Relaxed crystal structures

Ho2Ti2O7 (Fd-3m), relaxed in PBE0:
{"group": "Fd-3m", "origin": 2, "cell": {"a": 10.036}, "sites": [["Ho", "16c", 0, 0, 0], ["Ti", "16d", 0.5, 0.5, 0.5], ["O", "8a", 0.125, 0.125, 0.125], ["O", "48f", 0.4199, 0.125, 0.125]]}

Ba3Ho4O9 (R32), relaxed in r2SCAN:
{"group": "R32", "cell": {"a": 6.065, "c": 25.256}, "sites": [["Ba", "3a", 0, 0, 0], ["Ba", "6c", 0, 0, 0.4174], ["Ho", "6c", 0, 0, 0.1568], ["Ho", "6c", 0, 0, 0.2819], ["O", "9d", 0.4394, 0, 0], ["O", "18f", 0.0135, 0.5641, 0.4438]]}

Ho6WO12 (R-3), relaxed in r2SCAN:
{"group": "R-3", "cell": {"a": 9.697, "c": 9.248}, "sites": [["Ho", "18f", 0.0416, 0.2547, 0.643], ["W", "3a", 0, 0, 0], ["O", "18f", 0.0322, 0.2227, 0.3999], ["O", "18f", 0.0369, 0.1835, 0.8872]]}
